Relaxed structures from a DFT study of gaseous W(NO); name: nitrosyltungsten

They can include metastable forms and fragments. An ion may have rearranged or come apart. Learned potentials proposed many of the starting structures.

The neutral form of W(NO) (1 N, 1 O and 1 W atoms, quartet), relaxed in ωB97X-D3(BJ):
3
pbc="F F F"
W 0.926 1.247 0.252
N -0.111 -0.149 -0.03
O -0.815 -1.097 -0.223

The cation of W(NO) (1 N, 1 O and 1 W atoms, charge +1, quintet), relaxed in ωB97X-D3(BJ):
3
pbc="F F F"
W 0.906 1.279 0.274
N -0.125 -0.176 -0.037
O -0.781 -1.103 -0.236

The anion of W(NO) (1 N, 1 O and 1 W atoms, charge -1, triplet), relaxed in ωB97X-D3(BJ):
3
pbc="F F F"
W 0.88 1.271 0.274
N -0.094 -0.136 -0.029
O -0.787 -1.135 -0.245
